Relaxed structures from a DFT study of H on O's site in a stack of amorphous HfO2 between TiN(001) electrodes with 5.2 more O per nm²

They can include metastable forms and reference structures, such as a clean host or a free molecule. Learned potentials proposed many of the starting structures, and made any amorphous part.

A periodic cell (HHf53N65O117Ti65), relaxed in r2SCAN:
301
Lattice="10.79 0 0 0 10.79 0 0.7237 -0.3621 28.615" pbc="T T T"
N 2.088 10.2 0.022
Ti 4.339 10.668 0.039
N 3.882 1.904 0.127
Ti 10.067 3.111 0.06
N 9.676 5.202 0.076
N 2.998 6.055 0.105
N 7.2 6.872 0.13
Ti 2.479 8.148 0.065
N 8.846 9.358 0.125
N 6.339 0.249 0.202
N 10.444 1.071 0.218
N 7.973 2.712 0.213
N 1.351 3.533 0.189
N 5.535 4.401 0.189
N 0.506 7.706 0.163
N 4.756 8.566 0.162
Ti 6.38 0.265 2.239
N 8.408 0.648 2.225
Ti 10.438 1.028 2.241
N 1.765 1.478 2.181
Ti 3.89 1.906 2.229
N 5.927 2.311 2.21
Ti 7.964 2.712 2.234
N 10.064 3.14 2.193
N 3.438 3.974 2.176
Ti 5.525 4.373 2.232
N 7.595 4.803 2.194
Ti 9.656 5.233 2.246
N 0.938 5.631 2.188
Ti 3.006 6.046 2.224
N 5.101 6.473 2.189
Ti 7.204 6.88 2.24
N 9.24 7.294 2.192
Ti 0.478 7.739 2.223
N 2.59 8.138 2.164
Ti 4.706 8.555 2.206
N 6.772 8.96 2.194
Ti 8.855 9.376 2.226
N 0.097 9.788 2.243
Ti 2.115 10.209 2.208
N 4.254 10.619 2.173
Ti 1.367 3.536 2.252
Ti 1.767 1.483 4.316
N 3.846 1.902 4.337
Ti 10.064 3.139 4.316
N 1.355 3.562 4.349
Ti 3.435 3.968 4.309
N 5.507 4.385 4.334
Ti 7.587 4.799 4.339
N 9.655 5.224 4.333
Ti 0.934 5.636 4.319
N 3.013 6.05 4.315
Ti 5.089 6.467 4.341
N 7.169 6.884 4.32
N 0.52 7.718 4.337
Ti 2.603 8.14 4.317
N 4.674 8.55 4.316
Ti 6.745 8.967 4.341
N 8.822 9.378 4.343
N 2.18 10.209 4.318
Ti 4.253 10.626 4.295
N 6.334 0.245 4.357
Ti 8.407 0.659 4.375
N 10.479 1.073 4.355
Ti 5.924 2.309 4.36
N 7.992 2.728 4.352
Ti 9.241 7.306 4.362
Ti 10.888 9.802 4.383
Ti 1.359 3.556 6.439
Ti 5.508 4.342 6.429
Ti 9.668 5.199 6.438
Ti 2.99 6.02 6.41
N 5.087 6.461 6.444
Ti 7.179 6.891 6.41
Ti 0.519 7.728 6.445
Ti 4.67 8.588 6.416
Ti 2.21 10.243 6.44
N 4.256 10.628 6.443
Ti 6.301 0.254 6.478
N 8.402 0.665 6.511
Ti 10.49 1.105 6.46
N 1.769 1.501 6.487
Ti 3.837 1.899 6.466
N 5.917 2.307 6.502
Ti 8.002 2.716 6.466
N 10.072 3.152 6.469
N 3.43 3.968 6.47
N 7.582 4.805 6.479
N 0.934 5.64 6.473
N 9.239 7.314 6.497
N 2.596 8.138 6.465
N 6.732 8.967 6.501
Ti 8.786 9.408 6.459
N 10.899 9.806 6.507
N 2.99 6.022 8.45
N 10.517 1.105 8.529
N 3.82 1.914 8.51
N 7.982 2.744 8.52
N 5.541 4.358 8.528
N 9.633 5.239 8.485
Ti 5.101 6.421 8.513
N 7.165 6.884 8.463
N 4.639 8.548 8.519
N 2.206 10.236 8.502
N 6.311 0.239 8.588
N 1.369 3.573 8.559
Ti 9.187 7.358 8.646
N 0.536 7.757 8.556
Ti 2.645 8.139 8.604
N 8.783 9.388 8.56
Ti 7.623 4.825 8.687
Ti 0.949 5.629 8.727
Ti 10.931 9.845 8.655
Ti 8.411 0.658 8.818
Ti 1.756 1.526 8.834
Ti 5.931 2.31 8.82
Ti 6.649 8.928 8.774
Ti 10.058 3.158 8.9
Ti 3.406 3.973 8.855
Ti 4.22 -0.085 9.023
O 5.02 6.149 10.359
O 0.669 5.802 10.507
O 2.654 7.991 10.496
O 0.266 9.815 10.529
O 8.635 0.833 10.558
O 5.7 2.437 10.618
O 9.955 3.429 10.611
O 3.668 3.842 10.65
O 7.625 4.924 10.59
O 9.322 7.381 10.574
O 6.364 8.537 10.61
O 4.138 0.229 10.73
O 1.843 1.498 10.726
Hf 5.751 4.437 11.299
Hf 0.656 7.864 11.26
Hf 9.625 5.263 11.596
Hf 4.383 7.632 11.575
Hf 3.728 2.029 11.935
Hf 7.934 8.448 11.916
Hf 0.96 0.226 12.091
O 7.32 10.407 12.383
Hf 8.42 1.34 12.465
O 7.296 2.935 12.588
O 5.477 6.122 12.73
O 10.887 6.613 12.713
O 9.707 8.978 12.7
O 1.584 9.15 12.65
O 8.301 6.513 12.833
O 2.981 6.846 12.856
O 10.404 1.377 13.011
O 4.838 3.665 13.018
O 4.514 9.037 12.981
O 2.38 3.488 13.072
O 2.517 0.884 13.191
O 10.01 4.205 13.202
O 4.953 1.172 13.582
O 6.985 8.316 13.74
Hf 3.371 5.179 13.905
Hf 6.063 10.14 13.998
Hf 9.757 7.529 14.137
Hf 0.677 3.352 14.165
Hf 2.805 8.643 14.238
Hf 6.272 2.822 14.395
Hf 6.652 6.337 14.406
O 7.486 1.08 14.469
O 7.389 4.499 14.751
O 1.61 4.997 14.998
O 0.795 7.855 14.987
Hf 3.311 0.967 15.195
O 4.906 5.24 15.235
O 4.355 9.889 15.253
O 1.85 10.175 15.258
O 3.213 7.056 15.486
O 9.254 8.977 15.535
O 8.566 6.538 15.551
O 1.702 2.151 15.667
O 4.777 2.393 15.881
O 10.188 3.401 15.898
O 10.063 0.783 15.988
O 6.805 9.931 15.997
O 6.195 7.338 16.182
Hf 10.998 9.644 16.314
Hf 8.707 4.594 16.395
Hf 8.13 0.713 16.475
O 7.419 2.707 16.458
Hf 1.393 6.555 16.556
Hf 4.581 6.39 17.06
Hf 7.885 8.226 17.052
O 3.519 0.424 17.221
Hf 11.198 2.105 17.211
O 10.497 5.622 17.201
Hf 5.059 9.817 17.304
O 0.703 8.154 17.543
Hf 5.689 2.748 17.681
O 4.018 8.236 17.704
O 5.807 4.754 17.824
O 8.953 9.946 17.802
O 0.693 0.144 17.931
O 6.477 0.793 17.904
O 2.763 5.799 17.859
H 9.31 1.787 18.106
O 8.17 6.653 18.272
O 8.468 4.302 18.356
O 6.506 8.859 18.489
O 1.824 2.22 18.644
Hf 2.616 0.366 19.055
Hf 9.968 5.911 19.126
O 4.581 2.049 19.25
O 10.716 3.846 19.367
O 4.974 6.463 19.363
O 4.558 10.237 19.439
Hf 10.065 10.336 19.49
O 6.851 2.902 19.646
Hf 6.887 5.427 19.571
Hf 8.911 2.857 19.909
O 0.989 6.492 19.946
O 9.718 8.203 19.891
Hf 6.283 0.66 19.983
Hf 2.976 6.088 19.991
O 1.294 9.838 20.002
O 2.977 4.091 20.127
O 8.337 0.702 20.25
Hf 5.289 8.364 20.252
O 10.597 1.452 20.419
Hf 1.327 2.908 20.627
O 8.713 5.032 20.643
O 7.179 7.259 20.581
O 3.105 8.004 20.771
O 2.673 1.278 20.862
Hf 4.503 3.064 21.026
Hf 0.834 8.226 21.096
O 6.453 9.781 21.254
O 5.708 4.675 21.361
O 10.074 9.79 21.593
O 5.562 1.465 21.735
Hf 8.508 8.217 21.765
O 8.954 2.856 21.975
O 0.601 4.285 22.018
O 2.984 5.911 22.12
O 10.069 7.013 22.086
O 5.266 7.433 22.155
Hf 9.597 0.919 22.36
O 3.939 9.988 22.434
O 3.006 2.988 22.495
Hf 9.53 4.966 22.662
Hf 2.756 0.787 22.879
O 0.715 1.361 22.948
O 1.45 8.366 23.037
O 8.111 10.364 23.019
O 7.853 6.278 23.069
Hf 3.515 7.853 23.084
Hf 5.87 -0.103 23.159
Hf 6 5.687 23.162
Hf 2.057 4.717 23.465
O 4.239 1.196 24.202
O 10.948 5.718 24.196
O 6.509 3.939 24.284
O 6.764 1.332 24.351
O 9.318 3.911 24.407
O 3.945 4.472 24.395
O 9.467 1.168 24.523
O 9.64 8.742 24.504
O 6.554 9.282 24.51
O 1.881 -0.047 24.568
O 2.456 6.593 24.609
O 5.015 6.79 24.564
O 4.003 9.046 24.712
O 1.227 3.327 24.822
Hf 11.271 7.691 24.782
Hf 4.992 2.84 25.077
Hf 8.373 10.116 25.145
Hf 0.638 1.455 25.226
Hf 7.994 2.63 25.284
Hf 10.536 4.612 25.975
Hf 5.581 8.272 25.985
Hf 3.701 5.744 26.075
Hf 2.951 9.92 26.129
O 1.233 8.813 26.358
O 6.304 2.561 26.592
O 10.2 6.667 26.559
O 10.222 -0.261 26.713
O 8.089 0.932 26.701
O 2.234 1.033 26.749
O 4.082 3.751 26.747
O 8.517 4.237 26.732
O 1.714 5.223 26.75
O 7.527 8.771 26.727
O 10.622 2.655 26.784
O 5.693 6.24 26.801
O 3.595 7.777 26.824
O 4.938 10.142 26.796
Ti 11.344 9.542 28.062
Ti 9.113 0.373 28.208
Ti 6.712 1.916 28.275
Ti 10.01 6.873 28.376
Ti 8.289 4.433 28.525
Ti 2.446 1.142 28.595
Ti 4.178 3.569 28.601
Ti 1.679 5.223 28.604
Ti 5.88 6.106 28.603
Ti 7.534 8.6 28.567

A periodic cell (HHf53N65O117Ti65), relaxed in r2SCAN:
301
Lattice="10.79 0 0 0 10.79 0 0.7237 -0.3621 28.615" pbc="T T T"
Ti 3.421 3.966 0.007
Ti 5.158 6.482 0.003
N 2.083 10.218 0.018
Ti 4.343 10.687 0.03
N 3.848 1.923 0.141
Ti 10.058 3.121 0.063
N 9.671 5.219 0.068
N 2.992 6.074 0.102
N 7.197 6.896 0.134
Ti 2.474 8.165 0.063
N 8.84 9.388 0.119
N 6.332 0.278 0.192
N 10.44 1.099 0.218
N 7.96 2.723 0.197
N 1.338 3.553 0.184
N 5.521 4.438 0.207
N 0.504 7.721 0.165
N 4.756 8.591 0.159
Ti 6.378 0.278 2.232
N 8.403 0.668 2.227
Ti 10.434 1.049 2.233
N 1.757 1.497 2.179
Ti 3.869 1.923 2.234
N 5.916 2.334 2.187
Ti 7.964 2.727 2.227
N 10.055 3.159 2.188
N 3.426 3.996 2.18
Ti 5.517 4.407 2.243
N 7.589 4.823 2.19
Ti 9.65 5.251 2.242
N 0.93 5.652 2.184
Ti 2.995 6.069 2.225
N 5.095 6.496 2.189
Ti 7.201 6.905 2.24
N 9.236 7.315 2.184
Ti 0.473 7.757 2.22
N 2.585 8.159 2.159
Ti 4.7 8.577 2.202
N 6.768 8.981 2.189
Ti 8.85 9.402 2.218
N 0.092 9.807 2.235
Ti 2.111 10.226 2.201
N 4.249 10.639 2.167
Ti 1.353 3.558 2.252
N 6.329 0.264 4.349
N 10.473 1.091 4.349
Ti 1.761 1.499 4.311
N 3.839 1.92 4.335
Ti 5.916 2.328 4.343
N 7.987 2.745 4.344
Ti 10.058 3.155 4.31
N 1.349 3.579 4.344
Ti 3.429 3.985 4.304
N 5.501 4.404 4.334
Ti 7.584 4.817 4.332
N 9.65 5.242 4.327
Ti 0.926 5.656 4.314
N 3.007 6.07 4.309
Ti 5.085 6.49 4.336
N 7.165 6.904 4.315
N 0.515 7.737 4.33
Ti 2.596 8.161 4.31
N 4.67 8.57 4.309
Ti 6.743 8.988 4.333
N 8.817 9.398 4.337
N 2.175 10.228 4.311
Ti 4.249 10.644 4.289
Ti 8.402 0.677 4.365
Ti 9.237 7.327 4.353
Ti 10.882 9.82 4.376
Ti 1.36 3.569 6.43
Ti 5.505 4.357 6.421
Ti 9.662 5.217 6.429
Ti 2.986 6.038 6.399
N 5.083 6.479 6.434
Ti 7.176 6.91 6.4
Ti 0.513 7.748 6.435
Ti 4.667 8.609 6.406
Ti 2.205 10.263 6.432
N 4.254 10.646 6.435
Ti 6.302 0.272 6.471
N 8.398 0.681 6.5
Ti 10.485 1.118 6.452
N 1.765 1.517 6.476
Ti 3.837 1.914 6.458
N 5.914 2.323 6.489
Ti 7.994 2.727 6.458
N 10.068 3.168 6.46
N 3.428 3.985 6.463
N 7.578 4.82 6.47
N 0.929 5.657 6.462
N 9.235 7.332 6.485
N 2.591 8.156 6.454
N 6.729 8.985 6.492
Ti 8.781 9.428 6.453
N 10.895 9.823 6.498
N 2.985 6.04 8.434
N 10.513 1.114 8.52
N 3.823 1.929 8.503
N 7.978 2.751 8.508
N 1.375 3.587 8.539
N 5.541 4.374 8.524
N 9.627 5.261 8.471
Ti 5.095 6.445 8.492
N 7.162 6.898 8.452
N 0.532 7.774 8.542
N 4.635 8.566 8.501
N 8.78 9.403 8.546
N 2.202 10.252 8.491
N 6.312 0.253 8.582
Ti 9.182 7.37 8.637
Ti 2.64 8.158 8.588
Ti 10.926 9.862 8.647
Ti 7.617 4.838 8.674
Ti 0.954 5.644 8.704
Ti 8.411 0.669 8.838
Ti 1.762 1.54 8.836
Ti 5.937 2.32 8.825
Ti 3.407 3.985 8.841
Ti 6.646 8.941 8.773
Ti 10.061 3.166 8.854
Ti 4.222 -0.075 9.012
O 4.989 6.183 10.335
O 9.973 3.439 10.548
O 0.682 5.816 10.482
O 2.647 8.012 10.479
O 11.051 9.823 10.518
O 8.634 0.805 10.575
O 5.724 2.454 10.617
O 3.682 3.858 10.633
O 7.612 4.915 10.579
O 9.311 7.393 10.556
O 6.351 8.533 10.59
O 4.148 0.223 10.718
O 1.862 1.507 10.708
Hf 5.716 4.484 11.248
Hf 0.651 7.87 11.236
Hf 9.637 5.26 11.547
Hf 4.357 7.646 11.577
Hf 7.899 8.404 11.92
Hf 3.79 2.028 11.961
Hf 1.003 0.223 12.07
O 7.25 10.338 12.376
Hf 8.452 1.185 12.526
O 7.407 2.787 12.649
O 1.57 9.142 12.642
O 5.471 6.122 12.704
O 10.874 6.635 12.679
O 9.649 8.992 12.706
O 8.301 6.472 12.823
O 2.968 6.843 12.838
O 10.456 1.349 13.016
O 2.484 3.46 13.038
O 4.934 3.649 12.985
O 4.484 9.034 12.993
O 10.114 4.186 13.073
O 2.534 0.881 13.191
O 4.967 1.149 13.571
O 6.96 8.258 13.752
Hf 3.388 5.168 13.877
Hf 6.036 10.079 14.028
Hf 0.721 3.29 14.074
Hf 9.746 7.51 14.121
Hf 2.783 8.63 14.245
Hf 6.319 2.74 14.389
Hf 6.665 6.261 14.393
O 7.456 0.936 14.519
O 7.417 4.44 14.768
O 1.644 4.971 14.946
O 0.783 7.826 14.967
Hf 3.266 0.979 15.222
O 4.908 5.219 15.202
O 4.331 9.882 15.283
O 1.83 10.161 15.252
O 8.617 6.483 15.547
O 3.212 7.039 15.474
O 9.219 8.927 15.544
O 10.203 3.445 15.64
O 1.654 2.129 15.677
O 4.771 2.366 15.863
O 9.983 0.761 15.976
O 6.779 9.786 16.046
O 6.223 7.226 16.18
Hf 10.986 9.607 16.301
O 7.402 2.633 16.45
Hf 8.76 4.513 16.412
Hf 8.082 0.56 16.526
Hf 1.379 6.502 16.545
Hf 4.544 6.344 17.025
Hf 7.887 8.053 17.065
Hf 10.977 2.132 17.175
O 3.521 0.436 17.253
O 10.532 5.597 17.299
Hf 5.041 9.772 17.329
O 0.745 8.139 17.504
Hf 5.697 2.717 17.655
O 4.015 8.188 17.697
O 5.723 4.718 17.788
O 8.915 9.783 17.797
O 0.68 0.11 17.883
O 6.479 0.731 17.949
O 2.748 5.756 17.853
O 9.4 3.375 17.978
O 8.118 6.107 18.132
H 9.343 1.197 18.269
O 6.498 8.701 18.473
O 1.617 2.24 18.677
Hf 2.508 0.428 19.008
Hf 10.02 5.921 19.249
O 4.688 2.063 19.31
O 7.01 3.162 19.39
O 4.903 6.409 19.395
O 4.55 10.187 19.437
Hf 10.005 10.394 19.422
Hf 6.729 5.334 19.597
O 10.773 4.093 19.848
O 9.631 8.095 19.795
Hf 8.957 2.846 19.913
O 1.038 6.602 19.901
Hf 6.232 0.575 20.017
Hf 2.95 6.04 20.015
O 1.238 9.87 19.993
O 2.929 4.043 20.166
Hf 5.247 8.317 20.25
O 8.265 0.76 20.34
O 10.569 1.448 20.437
O 8.589 4.945 20.51
O 7.143 7.18 20.5
Hf 1.29 2.88 20.799
O 3.103 7.994 20.797
O 2.74 1.268 20.852
Hf 4.411 3.007 21.094
Hf 0.821 8.26 21.081
O 6.456 9.709 21.25
O 5.652 4.587 21.412
O 9.966 9.729 21.518
O 5.632 1.473 21.738
Hf 8.479 8.085 21.659
O 10.056 6.877 21.923
O 8.974 2.871 22.024
O 2.969 5.883 22.141
O 0.622 4.226 22.232
O 5.266 7.377 22.151
Hf 9.56 0.904 22.349
O 3.965 9.975 22.434
O 2.946 2.941 22.546
Hf 9.522 4.887 22.662
Hf 2.747 0.743 22.888
O 0.722 1.347 22.881
O 7.842 6.236 23.002
O 1.43 8.34 23.021
Hf 3.518 7.838 23.074
O 8.059 10.454 23.055
Hf 5.876 -0.08 23.195
Hf 5.982 5.637 23.198
Hf 2.067 4.731 23.553
O 4.231 1.192 24.198
O 10.929 5.745 24.23
O 6.711 1.399 24.396
O 9.326 3.907 24.44
O 6.542 3.955 24.365
O 3.996 4.455 24.403
O 9.491 1.169 24.501
O 9.666 8.723 24.455
O 6.553 9.286 24.514
O 1.856 -0.059 24.571
O 2.475 6.6 24.627
O 5.028 6.791 24.575
O 3.994 9.042 24.71
Hf 11.292 7.691 24.821
O 1.238 3.326 24.88
Hf 5.039 2.809 25.124
Hf 8.398 10.083 25.121
Hf 11.426 1.457 25.245
Hf 8.028 2.609 25.343
Hf 10.525 4.632 25.998
Hf 5.583 8.279 25.992
Hf 3.735 5.746 26.095
Hf 2.954 9.927 26.131
O 1.261 8.803 26.38
O 8.159 0.84 26.613
O 10.198 6.696 26.573
O 10.304 -0.255 26.71
O 2.25 1.049 26.745
O 6.342 2.51 26.679
O 8.504 4.268 26.74
O 1.722 5.242 26.747
O 7.535 8.757 26.72
O 10.573 2.65 26.784
O 4.11 3.754 26.763
O 5.706 6.251 26.811
O 3.611 7.782 26.83
O 4.939 10.156 26.79
Ti 11.352 9.568 28.072
Ti 9.091 0.4 28.162
Ti 6.633 2.002 28.427
Ti 10.004 6.901 28.391
Ti 8.288 4.46 28.53
Ti 2.454 1.165 28.592
Ti 1.667 5.247 28.601
Ti 7.531 8.618 28.564

A periodic cell (HHf53N65O117Ti65), relaxed in r2SCAN:
301
Lattice="10.79 0 0 0 10.79 0 0.7237 -0.3621 28.615" pbc="T T T"
N 2.085 10.202 0.02
Ti 4.34 10.671 0.039
N 3.878 1.907 0.132
Ti 10.067 3.117 0.059
N 9.678 5.207 0.081
N 3 6.056 0.109
N 7.201 6.876 0.132
Ti 2.482 8.148 0.065
N 8.844 9.36 0.129
N 6.338 0.254 0.203
N 10.445 1.077 0.22
N 7.974 2.719 0.212
N 1.351 3.537 0.189
N 5.534 4.41 0.197
N 0.506 7.708 0.165
N 4.755 8.57 0.165
Ti 6.379 0.266 2.239
N 8.407 0.651 2.224
Ti 10.437 1.031 2.24
N 1.764 1.481 2.182
Ti 3.886 1.909 2.23
N 5.926 2.315 2.206
Ti 7.965 2.715 2.234
N 10.063 3.143 2.193
N 3.436 3.977 2.179
Ti 5.523 4.379 2.235
N 7.594 4.807 2.194
Ti 9.656 5.236 2.247
N 0.937 5.634 2.19
Ti 3.005 6.048 2.226
N 5.1 6.476 2.192
Ti 7.203 6.884 2.241
N 9.239 7.296 2.194
Ti 0.477 7.74 2.224
N 2.59 8.14 2.165
Ti 4.704 8.557 2.206
N 6.771 8.963 2.196
Ti 8.854 9.378 2.226
N 0.096 9.79 2.243
Ti 2.114 10.211 2.208
N 4.253 10.622 2.173
Ti 1.365 3.54 2.253
Ti 1.764 1.484 4.317
N 3.843 1.903 4.337
Ti 10.062 3.14 4.316
N 1.353 3.563 4.349
Ti 3.434 3.969 4.311
N 5.505 4.386 4.336
Ti 7.585 4.801 4.339
N 9.654 5.226 4.333
Ti 0.932 5.637 4.321
N 3.012 6.051 4.316
Ti 5.088 6.469 4.341
N 7.167 6.886 4.321
N 0.518 7.719 4.336
Ti 2.601 8.141 4.318
N 4.672 8.551 4.317
Ti 6.743 8.968 4.34
N 8.819 9.38 4.343
N 2.178 10.21 4.317
Ti 4.251 10.627 4.293
N 6.332 0.246 4.356
Ti 8.404 0.66 4.375
N 10.476 1.074 4.354
Ti 5.921 2.311 4.358
N 7.99 2.729 4.351
Ti 9.239 7.308 4.362
Ti 10.885 9.802 4.384
Ti 1.355 3.555 6.438
Ti 5.506 4.343 6.43
Ti 9.664 5.201 6.438
Ti 2.99 6.021 6.409
N 5.085 6.462 6.445
Ti 7.176 6.892 6.411
Ti 0.516 7.727 6.444
Ti 4.669 8.589 6.417
Ti 2.209 10.243 6.438
N 4.253 10.627 6.44
Ti 6.297 0.252 6.477
N 8.398 0.664 6.51
Ti 10.487 1.105 6.457
N 1.765 1.5 6.488
Ti 3.833 1.896 6.465
N 5.914 2.307 6.499
Ti 7.999 2.717 6.464
N 10.069 3.152 6.469
N 3.428 3.968 6.472
N 7.579 4.805 6.478
N 0.931 5.64 6.474
N 9.236 7.314 6.497
N 2.593 8.138 6.464
N 6.729 8.967 6.5
Ti 8.781 9.406 6.458
N 10.896 9.805 6.506
N 2.986 6.024 8.449
N 10.512 1.101 8.526
N 3.811 1.908 8.507
N 7.98 2.742 8.517
N 5.54 4.359 8.529
N 9.63 5.241 8.485
Ti 5.096 6.42 8.519
N 7.162 6.884 8.464
N 4.635 8.549 8.518
N 2.2 10.235 8.502
N 6.305 0.235 8.589
N 1.365 3.571 8.556
Ti 9.184 7.357 8.65
N 0.534 7.755 8.553
Ti 2.643 8.139 8.597
N 8.779 9.385 8.555
Ti 10.926 9.84 8.642
Ti 7.62 4.827 8.688
Ti 0.948 5.63 8.72
Ti 8.409 0.653 8.807
Ti 1.746 1.52 8.829
Ti 5.929 2.305 8.809
Ti 3.399 3.968 8.841
Ti 6.642 8.928 8.781
Ti 10.054 3.157 8.89
Ti 4.207 -0.081 9.04
O 5.008 6.148 10.36
O 0.672 5.804 10.505
O 2.655 7.998 10.495
O 11.042 9.797 10.525
O 8.639 0.806 10.553
O 5.691 2.429 10.593
O 9.95 3.434 10.597
O 3.661 3.83 10.633
O 7.62 4.923 10.59
O 9.326 7.386 10.578
O 6.362 8.531 10.609
O 4.095 0.233 10.745
O 1.807 1.476 10.735
Hf 5.742 4.415 11.277
Hf 0.671 7.859 11.257
Hf 9.636 5.268 11.586
Hf 4.371 7.63 11.588
Hf 7.931 8.452 11.925
Hf 3.651 2.044 11.959
Hf 0.903 0.207 12.084
Hf 8.36 1.325 12.444
O 7.267 10.399 12.366
O 7.242 2.911 12.545
O 5.45 6.106 12.727
O 10.898 6.63 12.715
O 9.688 8.998 12.727
O 1.576 9.175 12.668
O 8.3 6.52 12.838
O 2.955 6.859 12.852
O 10.362 1.418 12.986
O 2.347 3.52 12.976
O 4.797 3.655 12.996
O 4.467 9.052 12.983
O 10.064 4.207 13.166
O 2.35 1.001 13.279
O 4.861 1.167 13.57
O 6.923 8.304 13.716
Hf 3.346 5.171 13.86
Hf 0.646 3.132 14.036
Hf 6.008 10.131 13.994
Hf 9.767 7.506 14.15
Hf 2.781 8.67 14.276
O 7.422 1.065 14.432
Hf 6.18 2.775 14.358
Hf 6.64 6.325 14.381
O 7.305 4.449 14.656
O 1.596 4.95 14.925
O 0.804 7.877 15.043
O 4.873 5.251 15.217
Hf 3.209 1.006 15.298
O 4.326 9.906 15.269
O 1.823 10.176 15.337
O 8.67 6.384 15.528
O 3.201 7.059 15.485
O 9.184 8.894 15.537
O 10.054 3.201 15.651
O 1.718 2.315 15.797
O 10.034 0.604 15.857
O 4.767 2.39 15.901
O 6.795 9.925 15.982
Hf 8.655 4.429 16.218
O 6.263 7.293 16.18
Hf 8.161 0.679 16.405
O 7.42 2.674 16.419
Hf 1.408 6.386 16.419
Hf 10.91 9.663 16.357
Hf 4.603 6.395 17.052
Hf 7.921 8.213 17.09
O 10.889 4.98 17.186
O 3.526 0.431 17.26
Hf 5.079 9.838 17.305
Hf 0.476 2.883 17.392
O 10.876 7.526 17.512
Hf 5.727 2.765 17.684
O 4.032 8.246 17.676
O 5.883 4.775 17.764
O 2.77 5.806 17.838
O 8.963 9.963 17.802
O 6.505 0.807 17.899
O 0.759 -0.208 18.021
H 9.631 1.902 18.066
O 8.641 4.301 18.219
O 8.212 6.643 18.282
O 6.523 8.859 18.48
O 1.792 2.12 18.675
Hf 10.101 5.992 18.885
Hf 2.585 0.288 19.069
O 4.669 2.083 19.27
O 4.996 6.44 19.341
O 10.844 3.818 19.376
O 4.579 10.225 19.441
Hf 6.971 5.41 19.529
Hf 10.095 10.343 19.521
O 6.946 3.041 19.572
Hf 8.977 2.903 19.886
O 9.725 8.24 19.929
Hf 6.308 0.642 19.967
Hf 2.994 6.069 19.995
O 1.007 6.49 19.988
O 2.983 4.063 20.113
O 8.355 0.767 20.176
O 1.323 9.849 20.19
Hf 5.31 8.338 20.255
O 10.621 1.448 20.465
O 8.833 5.071 20.553
O 7.191 7.242 20.557
Hf 1.376 2.845 20.737
O 3.158 7.982 20.767
O 2.755 1.249 20.863
Hf 4.517 3.065 21.043
Hf 0.823 8.198 21.153
O 6.514 9.768 21.231
O 5.722 4.66 21.372
O 10.03 9.818 21.634
O 5.646 1.487 21.715
Hf 8.503 8.215 21.732
O 8.972 2.898 21.949
O 0.63 4.285 22.035
O 3.017 5.9 22.122
O 10.079 7.055 22.153
O 5.307 7.428 22.161
Hf 9.611 0.954 22.37
O 4.005 9.972 22.437
O 2.984 2.977 22.478
Hf 9.552 4.983 22.625
Hf 2.78 0.739 22.879
O 0.749 1.395 22.928
O 7.863 6.25 23.035
O 8.092 10.449 23.047
Hf 3.556 7.844 23.089
O 1.49 8.374 23.065
Hf 5.919 -0.067 23.151
Hf 6.013 5.668 23.159
Hf 2.074 4.725 23.476
O 4.254 1.212 24.168
O 10.967 5.723 24.197
O 6.533 3.955 24.317
O 6.75 1.378 24.385
O 9.332 3.924 24.393
O 3.971 4.456 24.387
O 9.495 1.191 24.528
O 9.651 8.769 24.519
O 6.555 9.304 24.513
O 1.883 -0.047 24.569
O 2.476 6.581 24.611
O 5.027 6.792 24.56
O 3.992 9.04 24.724
O 1.25 3.341 24.834
Hf 11.27 7.697 24.777
Hf 5.025 2.832 25.089
Hf 0.663 1.476 25.228
Hf 8.382 10.134 25.156
Hf 8.022 2.653 25.304
Hf 10.544 4.625 25.965
Hf 5.583 8.279 25.98
Hf 3.716 5.74 26.072
Hf 2.946 9.914 26.139
O 1.234 8.806 26.362
O 6.327 2.57 26.623
O 10.202 6.672 26.558
O 10.232 -0.265 26.726
O 8.11 0.925 26.693
O 2.243 1.039 26.748
O 4.092 3.749 26.749
O 8.528 4.254 26.732
O 7.527 8.774 26.728
O 10.623 2.664 26.78
O 1.722 5.229 26.753
O 5.7 6.246 26.802
O 3.601 7.772 26.829
O 4.935 10.145 26.797
Ti 11.345 9.542 28.067
Ti 9.114 0.378 28.208
Ti 6.703 1.933 28.306
Ti 10.01 6.876 28.376
Ti 8.292 4.441 28.529
Ti 2.448 1.147 28.597
Ti 4.172 3.576 28.604
Ti 1.678 5.229 28.603
Ti 5.881 6.108 28.604
Ti 7.533 8.603 28.567
